Relaxed structures from a DFT study of these cases:
- an O vacancy with added 2 H near the interface of amorphous Al2O3 on amorphous SiO2
- an O vacancy near the interface of amorphous Al2O3 on amorphous SiO2

They can include metastable forms and reference structures, such as a clean host or a free molecule. Learned potentials proposed many of the starting structures, and made any amorphous part.

A periodic cell (Al52H2O147Si35, charge +2), relaxed in r2SCAN:
236
Lattice="11 0 0 0 11 0 0 0 24.3453" pbc="T T T"
Al 2.395 8.376 0.026
Al 5.367 1.009 0.113
Al 2.51 2.91 0.133
O 2.891 6.335 0.196
Si 7.131 7.416 0.226
O 4.194 8.71 0.34
O 1.058 1.954 0.36
Si 8.922 5.165 0.416
O 4.086 2.167 0.507
Al 6.023 4.811 0.57
O 2.353 10.278 0.581
Al 0.856 0.214 0.717
Al 10.538 2.821 0.83
O 9.474 1.539 1.166
O 7.676 4.352 1.154
O 6.08 6.541 1.17
Al 9.859 7.759 1.198
O 8.099 8.308 1.228
Al 3.821 10.031 1.563
O 5.138 0.194 1.724
O 9.552 6.042 1.672
O 1.868 7.975 1.686
O 2.648 3.712 1.775
Al 2.397 6.299 1.923
O 5.455 4.114 2.077
Al 4.188 2.953 2.167
O 10.937 3.556 2.401
Al 8.514 1.264 2.531
O 0.615 10.872 2.481
O 10.516 8.539 2.567
Al 7.426 9.094 2.793
Al 1.259 9.2 2.821
O 7.504 10.837 2.763
Al 5.453 6.772 2.891
Al 7.141 4.103 2.985
Al 10.337 5.148 3.007
O 1.227 5.543 3.018
O 5.83 8.451 2.975
O 7.101 2.269 3.102
O 3.062 9.882 3.145
Al 5.94 0.856 3.229
Al 1.535 3.683 3.205
O 3.711 6.431 3.171
O 4.427 1.99 3.628
O 8.766 4.353 3.735
Al 0.324 0.878 3.885
O 9.605 1.361 3.947
O 1.66 1.999 3.919
O 6.365 5.613 3.95
O 8.404 8.424 4.083
O 10.151 6.288 4.332
Al 10.2 8.018 4.288
O 2.795 4.059 4.46
O 0.964 8.59 4.48
Al 3.861 10.302 4.634
O 5.551 10.815 4.65
Al 3.029 5.761 4.731
Al 3.179 2.334 4.98
Al 9.396 2.444 5.326
Al 9.109 5.234 5.347
O 10.871 3.382 5.37
O 0.254 10.917 5.445
O 3.02 0.542 5.608
O 3.551 8.835 5.597
Al 6.194 5.976 5.752
Al 7.873 8.24 5.769
O 4.36 5.757 5.874
Al 1.866 8.368 5.918
O 7.988 6.425 6.038
O 8.404 3.691 6.125
O 1.967 6.624 6.067
O 7.971 10.057 6.125
Al 6.485 0.035 6.177
O 6.093 7.766 6.157
O 9.851 8.367 6.188
Al 9.691 10.483 6.377
O 6.517 1.684 6.515
Al 1.608 0.154 6.565
O 9.494 1.295 6.684
O 3.528 2.97 6.731
O 10.28 5.52 6.754
Al 4.719 8.575 6.865
Al 10.966 3.961 6.981
O 6.085 4.622 7.024
Al 7.059 3.168 7.075
Al 4.323 4.563 7.276
O 1.672 9.514 7.341
O 5.598 10.036 7.271
Al 9.853 7.01 7.561
O 1.256 1.46 7.69
O 1.522 4.267 7.672
Al 1.802 5.988 7.721
O 10.093 10.528 8.145
Al 2.453 2.814 8.203
Al 10.491 1.333 8.258
O 10.168 3.132 8.378
O 3.425 5.86 8.431
O 0.475 6.964 8.482
O 8.773 8.127 8.544
O 3.989 8.757 8.517
O 8.704 5.711 8.823
O 7.365 3.229 8.891
O 4.337 3.691 9.022
Al 2.398 9.35 9.006
Al 5.67 9.633 9
Al 8.899 9.754 9.145
Al 8.915 4.046 9.161
Al 7.709 7.019 9.396
O 7.303 10.398 9.37
O 5.032 0.133 9.749
O 6.208 7.944 9.653
Al 5.913 3.643 9.827
O 1.94 2.783 9.92
O 2.37 10.834 9.973
Al 3.92 5.294 10.112
O 10.787 1.103 10.159
Al 0.735 6.668 10.258
O 1.887 8.124 10.293
O 5.763 5.309 10.403
Al 6.643 0.63 10.571
Al 1.592 1.274 10.79
O 9.631 9.82 10.758
H 10.105 3.035 10.851
O 9.591 3.871 10.886
O 8.3 1.125 11.017
O 5.991 2.433 11.125
O 4.032 6.828 11.121
O 7.832 6.813 11.147
H 10.264 8.55 11.081
Al 3.986 10.81 11.123
Si 9.698 0.378 11.214
Al 1.519 4.066 11.247
Al 5.874 7.021 11.254
O 10.363 7.527 11.268
O 3.308 4.254 11.638
Si 2.927 7.933 11.604
O 3.688 9.278 11.844
O 5.766 10.933 11.987
O 3.048 0.988 12.053
O 0.871 2.412 12.125
Si 9.022 7.119 12.206
O 7.517 4.078 12.406
Si 9.091 4.23 12.505
O 10.289 0.545 12.705
Si 6.387 2.969 12.66
O 0.92 4.91 12.684
O 1.985 7.35 12.759
O 6.046 7.776 12.821
O 9.414 5.732 12.902
O 8.59 8.253 13.233
Si 10.828 1.96 13.333
O 5.23 3.85 13.335
Si 3.638 4.061 13.277
O 9.69 3.094 13.402
Si 6.057 0.264 13.549
O 6.845 1.703 13.546
Si 1.626 5.999 13.626
Si 3.19 1.123 13.699
O 3.004 2.716 13.936
Si 7.064 8.431 13.883
O 3.071 5.345 14.071
O 4.614 0.564 14.204
O 6.868 10.036 14.16
O 2.087 0.199 14.407
O 0.636 6.455 14.782
O 0.183 1.755 14.869
O 7.045 7.724 15.314
Si 1.073 0.617 15.619
Si 10.962 6.534 16.248
O 0.21 10.395 16.155
O 9.76 5.458 16.427
O 10.337 8.01 16.467
O 1.915 1.289 16.786
Si 6.849 7.832 16.925
O 5.381 7.244 17.241
O 1.131 6.239 17.298
Si 10.669 9.361 17.291
O 7.055 9.41 17.358
O 8.127 1.179 17.612
O 7.794 6.727 17.622
O 1.676 3.694 17.664
Si 8.833 5.506 17.779
O 8.189 4.002 17.948
O 3.152 8.225 17.879
Si 1.88 2.174 18.13
O 9.418 9.979 18.07
Si 7.937 10.592 18.12
Si 1.853 5.181 18.269
O 3.416 5.613 18.271
Si 4.192 7.047 18.288
O 0.716 9.029 18.451
Si 7.996 2.515 18.603
O 3.293 1.996 18.895
O 9.776 6.021 18.993
Si 2.223 8.969 18.964
O 0.739 1.595 19.15
O 6.508 2.297 19.239
O 2.746 10.463 19.153
O 7.281 10.787 19.598
O 1.12 5.17 19.72
O 4.699 7.241 19.83
Si 3.341 0.736 19.922
O 9.048 2.416 19.857
Si 6.333 0.981 20.191
O 4.84 0.42 20.301
Si 10.682 5.685 20.297
O 2.331 8.117 20.338
Si 0.769 1.319 20.771
O 9.715 4.673 21.101
Si 3.659 7.519 21.051
O 2.336 1.073 21.17
Si 9.621 3.093 21.23
O 10.845 0.104 21.274
O 0.023 6.792 21.386
O 0.147 2.611 21.505
O 6.649 1.418 21.686
O 3.373 6.198 21.921
O 4.303 8.635 22.028
O 9.904 8.913 22.132
O 8.7 2.724 22.502
Si 10.042 10.458 22.54
Si 0.023 7.834 22.601
O 8.58 0.104 22.775
Si 7.739 1.475 22.858
O 1.523 8.348 22.911
O 2.496 4.067 23.244
Si 3.44 5.359 23.292
Si 5.057 9.154 23.323
O 5.131 10.727 23.36
O 6.467 8.362 23.49
O 4.97 4.902 23.6
O 8.011 6.223 23.878
O 10.515 7.303 24.049
O 10.803 10.494 23.951
O 6.906 1.734 24.223
O 10.041 4.199 24.226

A periodic cell (Al52H2O147Si35, charge +2), relaxed in r2SCAN:
236
Lattice="11 0 0 0 11 0 0 0 24.3453" pbc="T T T"
Al 2.388 8.387 -0.002
Al 5.361 0.993 0.105
Al 2.52 2.907 0.109
O 2.878 6.331 0.137
Si 7.153 7.415 0.201
O 4.193 8.691 0.32
O 1.071 1.954 0.369
Si 8.945 5.162 0.395
O 4.085 2.155 0.498
Al 6.04 4.8 0.545
O 2.366 10.272 0.587
Al 0.873 0.215 0.73
Al 10.551 2.824 0.83
O 7.698 4.355 1.137
O 6.097 6.535 1.128
O 9.482 1.554 1.185
Al 9.877 7.758 1.177
O 8.117 8.304 1.212
Al 3.841 10.002 1.564
O 5.146 0.179 1.716
O 2.66 3.732 1.744
O 9.582 6.038 1.653
O 1.857 7.964 1.655
Al 2.406 6.288 1.864
Al 4.196 2.956 2.149
O 5.474 4.103 2.051
O 10.957 3.589 2.386
Al 8.521 1.271 2.547
O 0.617 10.865 2.488
O 10.52 8.529 2.558
Al 5.466 6.776 2.84
Al 7.438 9.096 2.779
Al 1.264 9.191 2.806
O 7.512 10.841 2.76
O 5.836 8.458 2.931
Al 7.161 4.109 2.967
Al 10.345 5.16 3.008
O 7.105 2.273 3.103
O 1.284 5.558 3.052
O 3.73 6.428 3.079
O 3.073 9.858 3.144
Al 5.943 0.854 3.22
Al 1.551 3.671 3.179
O 4.423 1.983 3.607
O 8.785 4.357 3.733
Al 0.322 0.863 3.9
O 1.654 1.989 3.891
O 6.401 5.633 3.889
O 9.607 1.365 3.967
O 8.403 8.431 4.081
O 10.167 6.295 4.331
Al 10.198 8.028 4.286
O 2.8 4.037 4.432
O 0.954 8.627 4.476
Al 2.971 5.767 4.608
Al 3.86 10.299 4.638
O 5.549 10.82 4.647
Al 3.169 2.32 4.955
Al 9.12 5.236 5.347
Al 9.406 2.426 5.368
O 10.889 3.346 5.424
O 0.247 10.931 5.477
O 3.006 0.543 5.604
O 3.549 8.84 5.612
O 4.358 5.741 5.702
Al 6.19 5.992 5.686
Al 7.874 8.245 5.774
Al 1.861 8.383 5.908
O 7.982 6.424 6.003
O 1.935 6.626 5.97
O 8.412 3.694 6.139
O 7.968 10.061 6.125
Al 6.486 0.044 6.177
O 6.083 7.765 6.166
O 9.851 8.369 6.19
Al 9.689 10.469 6.419
O 6.511 1.696 6.514
Al 1.604 0.17 6.592
O 9.479 1.286 6.729
O 3.515 2.973 6.714
O 10.303 5.527 6.752
Al 4.713 8.579 6.887
Al 10.956 3.954 7.024
O 6.054 4.633 6.961
Al 7.04 3.188 7.067
Al 4.291 4.593 7.11
O 5.583 10.052 7.266
O 1.682 9.521 7.359
Al 1.769 6.006 7.618
Al 9.845 7.01 7.579
O 1.26 1.475 7.73
O 1.524 4.28 7.714
Al 2.478 2.838 8.227
O 3.475 6.012 8.16
O 10.103 10.519 8.181
Al 10.478 1.33 8.296
O 10.141 3.144 8.42
O 0.506 6.969 8.457
O 8.757 8.146 8.524
O 3.994 8.795 8.551
O 8.681 5.721 8.768
O 7.295 3.264 8.903
O 4.243 3.816 9.012
Al 2.393 9.364 9.038
Al 5.671 9.675 9
Al 8.867 4.065 9.181
Al 8.904 9.749 9.204
O 7.296 10.451 9.336
Al 7.72 7.038 9.4
O 6.221 7.994 9.663
O 5.014 0.185 9.754
Al 5.843 3.705 9.83
Al 3.941 5.568 9.814
O 2.017 2.732 9.973
O 2.359 10.835 10.042
O 10.753 1.134 10.191
Al 0.749 6.72 10.237
O 5.739 5.396 10.292
O 1.93 8.122 10.327
Al 6.639 0.651 10.549
Al 1.528 1.247 10.831
O 9.488 9.896 10.822
H 10.04 3.089 10.884
O 9.55 3.938 10.911
O 8.24 1.269 11.008
O 4.053 6.833 11.119
O 7.824 6.787 11.139
O 10.382 7.243 11.143
Si 9.602 0.426 11.227
O 5.824 2.539 11.191
Al 1.581 4.052 11.227
Al 3.99 10.835 11.151
Al 5.926 7.055 11.264
H 3.719 3.074 11.547
Si 2.962 7.948 11.64
O 3.314 3.866 11.948
O 3.73 9.291 11.859
O 5.782 10.955 11.975
Si 9.121 7.118 12.114
O 3.067 0.988 12.161
O 0.879 2.427 12.16
O 7.464 4.075 12.432
Si 9.04 4.279 12.544
O 0.963 5.001 12.562
O 10.2 0.616 12.717
Si 6.349 2.974 12.73
O 6.074 7.787 12.834
O 2.118 7.362 12.863
O 9.329 5.758 12.987
O 8.66 8.253 13.151
Si 10.797 1.99 13.343
O 9.696 3.158 13.429
Si 6.096 0.213 13.547
O 6.822 1.683 13.565
O 5.237 3.8 13.569
Si 3.639 3.892 13.645
Si 1.615 6.006 13.624
Si 3.211 0.965 13.824
Si 7.171 8.414 13.841
O 6.978 10.024 14.116
O 4.65 0.389 14.248
O 2.973 5.23 14.19
O 3.057 2.532 14.263
O 2.079 0.066 14.505
O 0.572 6.432 14.738
O 0.208 1.741 14.856
O 7.139 7.722 15.286
Si 1.027 0.582 15.652
Si 10.92 6.521 16.216
O 0.113 10.395 16.178
O 9.735 5.432 16.416
O 10.292 7.991 16.458
O 1.832 1.26 16.84
Si 6.871 7.828 16.883
O 1.122 6.242 17.237
O 5.379 7.276 17.166
Si 10.634 9.326 17.306
O 7.07 9.403 17.335
O 8.15 1.153 17.638
O 1.714 3.713 17.637
O 7.765 6.701 17.618
Si 8.814 5.487 17.77
O 3.196 8.315 17.878
O 8.18 3.981 17.954
Si 1.864 2.199 18.145
O 9.409 9.926 18.141
Si 7.938 10.565 18.135
Si 1.862 5.213 18.224
O 3.415 5.675 18.21
Si 4.211 7.1 18.243
O 0.72 8.972 18.422
Si 7.995 2.496 18.617
O 3.291 1.992 18.878
O 9.77 6.017 18.968
Si 2.214 8.98 18.971
O 0.728 1.708 19.213
O 6.503 2.269 19.241
O 2.632 10.495 19.236
O 7.257 10.754 19.602
O 1.135 5.208 19.679
O 4.734 7.25 19.786
Si 3.318 0.762 19.94
O 9.037 2.42 19.88
Si 6.312 0.95 20.188
O 4.816 0.391 20.274
Si 10.696 5.712 20.264
O 2.353 8.085 20.313
Si 0.775 1.358 20.818
Si 3.692 7.5 21.013
O 9.764 4.688 21.087
O 2.358 1.178 21.201
O 10.943 0.059 21.272
Si 9.583 3.122 21.252
O 0.01 6.844 21.335
O 0.063 2.562 21.619
O 6.614 1.372 21.69
O 3.406 6.17 21.871
O 4.321 8.609 22.009
O 9.879 8.94 22.157
O 8.565 2.851 22.477
Si 10.081 10.487 22.537
Si 0.016 7.855 22.579
O 8.662 0.226 22.731
Si 7.718 1.522 22.841
O 1.516 8.376 22.881
O 2.508 4.051 23.207
Si 3.451 5.345 23.252
Si 5.061 9.139 23.308
O 5.118 10.713 23.35
O 6.484 8.369 23.475
O 4.976 4.888 23.583
O 8.04 6.225 23.856
O 10.532 7.296 24.026
O 10.815 10.501 23.964
O 6.895 1.729 24.219
O 10.06 4.189 24.207

A periodic cell (Al52H2O147Si35, charge +2), relaxed in r2SCAN:
236
Lattice="11 0 0 0 11 0 0 0 24.3453" pbc="T T T"
Al 2.432 8.301 0.048
Al 5.381 1.007 0.115
Al 2.515 2.914 0.157
O 2.934 6.305 0.243
Si 7.127 7.399 0.243
O 4.226 8.681 0.336
O 1.078 1.938 0.367
O 4.097 2.166 0.518
Si 8.93 5.146 0.457
Al 6.04 4.802 0.6
O 2.377 10.233 0.554
Al 0.894 0.181 0.659
Al 10.546 2.793 0.812
O 9.47 1.516 1.123
O 7.691 4.332 1.218
O 6.078 6.532 1.2
Al 9.848 7.724 1.252
O 8.093 8.281 1.257
Al 3.838 10.01 1.538
O 5.151 0.17 1.717
O 9.533 6.006 1.74
O 1.899 7.921 1.715
O 2.639 3.701 1.815
Al 2.433 6.246 1.977
O 5.461 4.108 2.111
Al 4.188 2.95 2.17
O 10.929 3.529 2.397
O 0.638 10.823 2.422
Al 8.505 1.23 2.476
O 10.526 8.525 2.595
Al 7.423 9.066 2.823
Al 1.282 9.159 2.819
O 7.507 10.808 2.763
Al 5.468 6.76 2.922
Al 7.141 4.067 3.021
Al 10.401 5.122 3.027
O 1.236 5.505 3.049
O 5.817 8.445 3.014
O 7.107 2.236 3.104
O 3.085 9.849 3.119
Al 5.949 0.822 3.221
Al 1.511 3.659 3.28
O 3.741 6.374 3.254
O 4.437 1.946 3.598
Al 0.324 0.817 3.812
O 9.636 1.371 3.862
O 1.651 1.945 3.896
O 8.771 4.183 3.908
O 6.433 5.611 3.955
O 8.402 8.399 4.103
O 10.143 6.291 4.302
Al 10.213 8.033 4.326
O 2.847 3.991 4.494
O 1 8.556 4.485
Al 3.893 10.222 4.61
O 5.553 10.848 4.687
Al 3.101 5.687 4.831
Al 3.177 2.207 4.899
Al 9.473 2.665 5.054
O 10.993 3.585 5.189
Al 9.261 5.298 5.425
O 0.206 10.875 5.363
O 2.978 0.437 5.542
O 3.598 8.745 5.547
Al 6.317 5.932 5.756
Al 7.952 8.259 5.823
Al 1.911 8.308 5.912
O 4.436 5.653 6.008
O 8.09 6.411 6.121
O 2.036 6.574 6.087
O 6.156 7.715 6.148
O 7.975 10.104 6.08
Al 6.481 0.049 6.226
O 9.845 8.314 6.174
Al 9.631 10.701 6.294
O 8.814 3.795 6.357
Al 1.554 0.068 6.495
O 9.61 1.5 6.536
O 3.624 2.749 6.649
O 6.716 1.668 6.662
O 6.304 4.388 6.736
O 10.555 5.607 6.82
Al 4.753 8.506 6.823
Al 10.857 3.87 6.933
Al 4.594 4.195 7.05
Al 7.426 3.114 7.174
O 1.665 9.472 7.295
O 5.554 9.992 7.255
O 1.222 1.415 7.578
O 1.529 4.157 7.583
Al 9.791 7.034 7.615
Al 1.447 5.918 7.652
Al 2.425 2.694 7.978
O 9.998 10.64 8.041
Al 10.49 1.379 8.258
O 3.908 8.547 8.422
O 10.241 3.166 8.483
O 0.401 7.128 8.512
O 8.663 8.213 8.461
O 3.004 6.084 8.731
H 3.394 7.002 8.661
O 4.479 3.946 8.838
O 8.799 5.81 8.834
O 7.52 3.413 8.959
Al 2.34 9.273 8.991
Al 5.709 9.617 8.992
Al 8.886 9.814 9.12
O 7.275 10.476 9.267
Al 9.107 4.168 9.403
Al 7.762 7.099 9.48
O 4.972 0.066 9.696
O 2.373 2.449 9.737
O 6.19 7.977 9.67
Al 6.008 3.782 9.795
O 2.336 10.742 9.944
O 10.845 1.083 10.074
Al 3.889 5.338 10.188
Al 0.568 6.832 10.294
O 1.889 8.112 10.34
H 2.887 3.031 10.354
O 5.722 5.381 10.446
Al 6.617 0.674 10.496
O 9.531 9.927 10.708
Al 1.547 1.201 10.774
O 8.273 1.258 10.884
O 5.9 2.443 10.97
O 9.8 4.237 11.039
Si 9.651 0.462 11.123
Al 3.945 10.783 11.087
O 4.013 6.853 11.201
O 7.767 6.861 11.207
Al 0.758 4.366 11.329
Al 5.876 7.066 11.33
O 10.278 7.369 11.299
O 3.164 4.217 11.463
Si 2.897 7.959 11.672
O 3.677 9.296 11.892
O 5.751 10.964 11.921
O 2.958 0.951 12.007
O 0.81 2.56 11.977
O 7.497 4.03 12.167
Si 9.019 7.182 12.255
Si 6.347 2.975 12.513
Si 9.034 4.355 12.514
O 10.266 0.668 12.603
O 1.959 7.406 12.835
O 0.742 5.022 12.918
O 6.002 7.826 12.893
O 5.155 3.848 13.131
Si 3.551 4.035 13.103
O 9.123 5.819 13.142
Si 10.768 2.09 13.227
O 8.554 8.366 13.235
O 6.798 1.743 13.443
O 9.605 3.178 13.409
Si 6.023 0.298 13.49
Si 3.132 1.115 13.654
Si 1.633 6.07 13.723
O 2.942 2.715 13.826
O 3.088 5.333 13.934
Si 7.059 8.492 13.915
O 4.573 0.597 14.13
O 6.815 10.101 14.169
O 2.054 0.181 14.388
O 0.212 1.837 14.739
O 0.848 6.553 15.009
O 7.057 7.801 15.362
Si 1.015 0.679 15.546
O 0.085 10.525 16.14
Si 0.032 6.604 16.393
O 9.834 5.515 16.502
O 10.399 8.079 16.58
O 1.886 1.342 16.707
Si 6.87 7.836 16.971
O 5.424 7.178 17.289
Si 10.679 9.482 17.328
O 1.104 6.29 17.54
O 7.052 9.407 17.452
O 8.116 1.187 17.657
O 1.587 3.689 17.721
O 7.852 6.754 17.664
Si 8.868 5.514 17.822
O 3.137 8.097 17.84
O 8.213 4.009 17.939
Si 1.817 2.146 18.096
O 9.418 10.01 18.165
Si 7.924 10.607 18.188
O 3.428 5.523 18.325
Si 4.204 6.962 18.297
Si 1.846 5.143 18.38
O 0.823 9.269 18.43
Si 8.004 2.54 18.619
O 3.214 1.98 18.896
Si 2.314 8.973 18.906
O 3.081 10.373 19.023
O 0.678 1.455 19.051
O 9.766 5.94 19.106
O 6.515 2.364 19.265
O 7.233 10.838 19.653
O 1.145 5.09 19.848
O 4.684 7.207 19.843
Si 3.353 0.695 19.88
O 9.045 2.439 19.886
Si 6.335 1.072 20.245
O 2.339 8.163 20.323
O 4.823 0.61 20.448
Si 10.697 5.615 20.39
Si 0.698 1.184 20.671
O 2.234 0.818 21.066
Si 3.649 7.532 21.051
O 10.654 0.075 21.194
O 9.76 4.611 21.246
Si 9.688 3.024 21.265
O 0.23 2.538 21.409
O 0.041 6.749 21.448
O 6.723 1.522 21.724
O 3.377 6.228 21.963
O 4.316 8.649 22.017
O 9.89 8.848 22.178
Si 9.976 10.411 22.52
O 8.889 2.551 22.591
Si 0.022 7.79 22.655
O 8.487 10.968 22.837
Si 7.784 1.418 22.915
O 1.522 8.299 22.959
O 2.518 4.066 23.264
Si 3.468 5.353 23.308
Si 5.079 9.143 23.313
O 5.169 10.716 23.369
O 6.48 8.331 23.489
O 4.998 4.889 23.62
O 7.999 6.184 23.921
O 10.829 10.539 23.868
O 10.508 7.264 24.109
O 6.933 1.719 24.269
O 10.052 4.201 24.253

A periodic cell (Al52H2O147Si35, charge +4), relaxed in HSE06:
236
Lattice="11 0 0 0 11 0 0 0 24.3453" pbc="T T T"
Al 2.554 2.679 0
Al 5.513 0.973 0.054
O 0.958 1.931 0.22
Si 7.146 7.423 0.244
O 3.965 8.929 0.175
O 3.107 5.972 0.28
Si 8.864 5.153 0.409
O 4.09 1.912 0.544
Al 5.998 4.787 0.589
O 2.117 10.508 0.644
Al 10.614 2.896 0.849
Al 0.451 0.34 0.901
Al 9.966 7.69 1.016
O 7.648 4.358 1.21
O 8.2 8.274 1.209
O 6.142 6.571 1.254
O 9.785 1.452 1.4
Al 3.711 10.286 1.423
O 1.879 8.028 1.495
O 2.54 3.406 1.632
O 5.324 10.987 1.611
O 9.526 6.028 1.669
Al 2.631 6.479 1.822
O 5.411 3.941 1.999
Al 4.092 2.831 2.226
O 10.978 3.754 2.398
O 10.607 8.402 2.424
Al 8.611 1.223 2.664
O 0.56 10.854 2.663
Al 7.899 9.019 2.849
Al 1.321 9.201 2.757
O 7.678 10.733 2.83
Al 7.015 3.932 2.984
O 3.982 6.671 3.03
Al 5.713 6.725 2.978
O 3.097 9.883 3.038
O 7.095 2.118 3.062
Al 1.625 3.721 3.081
Al 9.989 5.028 3.053
Al 5.965 0.653 3.164
O 1.786 5.57 3.175
O 4.377 1.619 3.519
O 6.561 8.105 3.623
O 8.596 4.283 3.803
O 3.329 3.798 3.96
O 6.169 5.323 3.976
Al 0.315 0.859 4.062
O 9.625 1.428 4.126
O 1.492 2.17 4.09
Al 10.434 7.8 4.122
Al 3.291 5.536 4.223
O 8.855 8.504 4.242
O 10.243 6.084 4.427
O 1.031 8.493 4.372
Al 3.777 10.275 4.599
O 5.546 10.566 4.575
Al 3.163 2.245 4.892
Al 7.466 8.059 5.349
Al 9.074 5.085 5.513
O 3.01 0.553 5.588
Al 9.345 2.356 5.604
O 3.272 8.894 5.627
O 0.332 10.845 5.575
O 10.58 3.616 5.743
Al 6.035 5.771 5.744
O 4.107 5.65 5.757
O 7.808 6.332 5.773
Al 1.441 8.506 6.076
Al 6.476 10.806 6.094
O 8.216 3.574 6.238
O 5.835 7.537 6.246
O 7.915 9.732 6.179
O 6.517 1.462 6.382
O 10.445 8.488 6.511
Al 9.706 10.235 6.521
O 3.12 3.046 6.555
O 1.531 6.878 6.582
Al 1.67 0.242 6.669
O 9.502 1.086 6.812
Al 4.481 8.489 6.772
O 5.851 4.397 6.968
Al 6.871 2.941 7.092
Al 4.067 4.465 7.129
O 5.389 9.942 7.173
O 9.846 5.579 7.266
Al 10.733 4.036 7.413
O 1.726 9.69 7.55
O 1.214 1.472 7.837
Al 10.176 7.253 7.753
O 1.34 4.353 8.031
Al 1.795 6.046 8.002
Al 2.36 2.868 8.314
O 10.018 10.357 8.349
Al 10.467 1.165 8.39
O 3.509 5.932 8.361
H 8.949 5.246 8.51
O 9.97 2.929 8.621
O 3.913 8.493 8.578
O 4.059 3.481 8.766
O 8.726 7.825 8.789
O 6.979 2.802 8.933
Al 5.729 9.837 8.864
O 0.481 6.8 9.011
Al 2.429 9.42 9.122
O 7.313 10.578 9.116
Al 4.619 6.893 9.342
Al 8.776 9.59 9.314
O 8.471 5.122 9.38
O 5.036 0.344 9.537
Al 5.596 3.877 9.488
O 5.949 5.668 9.494
Al 7.522 6.665 9.605
O 6.085 8.191 9.687
Al 8.787 3.363 9.88
Al 6.696 1.058 10.069
O 1.768 2.78 10.092
O 2.496 10.879 10.091
O 10.884 0.894 10.331
O 2.008 8.211 10.516
O 8.415 1.648 10.6
Al 0.596 7.059 10.733
Al 1.587 1.218 10.941
O 5.626 2.962 11.037
O 9.049 10.077 10.964
Al 4.177 0.067 11.052
Si 9.536 0.556 11.225
H 3.501 3.42 11.242
O 10.161 4.008 11.163
O 4.314 6.994 11.163
O 7.575 7.131 11.346
Al 1.081 3.83 11.393
O 10.18 7.668 11.381
Al 5.915 7.969 11.523
O 4.164 9.371 11.556
O 6.003 0.347 11.717
Si 3.199 8.105 11.675
O 3.031 3.989 11.866
O 7.75 4.027 11.904
O 1.145 5.708 11.891
O 3.122 1.071 12.097
Si 8.936 7.333 12.317
Si 6.341 3.367 12.444
O 0.864 2.372 12.458
Si 9.244 4.371 12.506
O 9.798 0.873 12.771
O 9.201 5.879 12.978
O 2.412 7.691 13.001
O 6.039 8.447 13.123
O 5.298 4.365 13.2
Si 6.239 0.577 13.341
O 6.722 2.133 13.396
Si 3.711 4.089 13.401
Si 1.693 6.289 13.443
O 8.644 8.438 13.41
Si 10.625 2.041 13.528
O 9.749 3.399 13.662
Si 3.348 1.133 13.755
O 4.772 0.439 14.003
O 2.831 5.287 13.988
Si 7.238 8.92 14.083
O 7.242 10.56 14.053
O 3.43 2.704 14.152
O 2.183 0.293 14.434
O 0.496 6.472 14.448
O 0.062 1.605 14.977
O 7.115 8.211 15.477
Si 1.121 0.57 15.656
Si 10.971 6.464 16.038
O 0.403 10.242 16.124
O 9.723 5.458 16.233
O 10.47 7.938 16.426
O 1.918 1.264 16.823
O 1.241 5.988 16.873
Si 6.879 7.95 17.056
O 5.428 7.286 17.241
Si 10.777 9.281 17.276
O 7.842 6.752 17.537
O 8.203 1.178 17.602
Si 8.839 5.49 17.623
O 7.046 9.45 17.674
O 1.609 3.587 17.785
O 8.181 4 17.787
O 3.128 8.091 17.888
O 3.497 5.501 18.005
O 9.501 9.96 17.954
Si 1.92 5.137 18.072
Si 1.886 2.074 18.215
Si 4.22 6.943 18.231
Si 8.061 10.63 18.207
Si 8.059 2.549 18.534
O 0.761 8.963 18.493
O 9.829 5.92 18.82
O 3.328 1.932 18.917
Si 2.28 8.896 18.993
O 2.858 10.376 19.134
O 0.804 1.393 19.234
O 6.598 2.331 19.221
O 1.26 5.458 19.513
O 9.171 2.537 19.73
O 7.54 10.916 19.723
O 4.684 7.017 19.79
Si 3.448 0.651 19.909
Si 10.783 5.763 20.114
O 4.979 0.371 20.195
Si 6.436 1.028 20.187
O 2.416 8.088 20.38
Si 0.879 1.167 20.864
O 10.046 4.676 21.033
Si 3.724 7.406 21.041
Si 9.753 3.12 21.132
O 10.944 6.986 21.12
O 2.469 0.957 21.194
O 0.188 2.467 21.507
O 0.065 10.943 21.526
O 6.642 1.49 21.696
O 4.445 8.556 21.928
O 3.393 6.151 21.983
O 9.729 8.886 22.243
O 8.711 2.859 22.343
Si 10.923 7.801 22.484
Si 10.039 10.4 22.668
O 8.707 0.28 22.774
Si 7.8 1.607 22.786
O 1.377 8.423 22.837
O 2.738 3.836 23.121
O 5.188 10.76 23.237
Si 3.582 5.192 23.27
Si 5.023 9.194 23.252
O 5.165 4.849 23.485
O 6.398 8.412 23.637
O 7.965 6.211 23.878
O 10.504 7.063 23.881
O 7.026 1.781 24.203
O 9.937 4.141 24.235
O 10.63 10.254 24.186
Al 2.152 8.846 24.263
